Relaxed surfaces of MnAl9Co10 (I4/m)

Miller indices refer to the conventional cell with roughly a = 9.0 Å, c = 5.7 Å. A slab's termination, or an adsorbate's site, needn't be the most stable one. Unless it was free, the lattice is the bulk crystal's, which may come from another functional.

A (210) slab with NH2 added as an adsorbate (Al36Co40H2Mn4N, net moment 0.2 μB), relaxed in RPBE with the first 40 atoms held:
83
Lattice="5.7604 0 0 0 20.3313 0 0 0 20.4162" pbc="T T F"
Al 2.88 2.014 5.834
Al 2.88 6.106 5.829
Al 0 10.179 5.803
Al 0 14.269 5.834
Al 2.88 14.257 5.846
Al 0 18.291 5.824
Al 2.88 18.305 5.828
Al 0 2.04 5.868
Al 0 6.077 5.859
Mn 2.88 10.197 5.864
Co 1.434 -0.002 5.973
Co 4.326 -0.002 5.973
Co 1.461 4.06 5.967
Co 4.299 4.06 5.967
Co 1.433 8.126 5.984
Co 4.327 8.126 5.984
Co 1.44 12.228 5.976
Co 4.32 12.228 5.976
Co 1.45 16.279 5.984
Co 4.31 16.279 5.984
Mn 0 4.064 7.89
Al 2.88 4.061 7.944
Al 0 8.129 7.948
Al 2.88 8.141 7.929
Co 1.439 10.17 7.929
Co 4.321 10.17 7.929
Al 2.88 12.199 7.941
Al 0 16.273 7.937
Al 0 20.325 7.936
Al 2.88 20.312 7.943
Co 1.435 2.036 7.965
Co 4.325 2.036 7.965
Co 1.438 6.087 7.958
Co 4.322 6.087 7.958
Al 0 12.207 7.951
Co 1.436 14.237 7.96
Co 4.324 14.237 7.96
Al 2.88 16.284 7.955
Co 1.448 18.299 7.963
Co 4.312 18.299 7.963
Co 1.446 0.002 9.951
Co 4.317 0.001 9.95
Al 2.881 2.043 9.981
Al 0 2.056 9.972
Co 1.432 4.069 9.953
Co 4.327 4.068 9.954
Al 2.879 6.095 9.978
Al 5.759 6.083 9.962
Co 1.44 8.13 9.958
Co 4.314 8.129 9.955
Al 2.872 10.157 9.962
Al 5.757 10.17 9.975
Co 1.42 12.204 9.971
Co 4.331 12.199 9.993
Al 2.898 14.234 9.975
Al 5.752 14.226 10.002
Co 1.448 16.278 9.952
Co 4.318 16.264 9.969
Al 0.002 18.308 9.97
Mn 2.879 18.31 10.022
Co 1.444 2.045 11.943
Co 4.318 2.047 11.943
Co 1.432 6.094 11.931
Co 4.323 6.093 11.931
Co 1.411 10.145 11.938
Co 4.321 10.147 11.931
Co 1.481 14.259 11.894
Co 1.432 18.324 11.945
Co 4.341 18.324 11.943
Al 2.832 12.167 12.007
Co 4.357 14.27 12.043
Al 0.002 0.029 12.085
Al 2.884 0.011 12.05
Al 0 4.071 12.088
Al 2.879 4.079 12.093
Al 2.875 8.112 12.082
Al 5.754 8.108 12.07
Al 0.014 16.303 12.053
Al 2.892 16.306 12.052
Mn 0.014 12.181 12.161
N 5.001 13.279 13.636
H 5.643 13.802 14.236
H 4.322 12.827 14.253
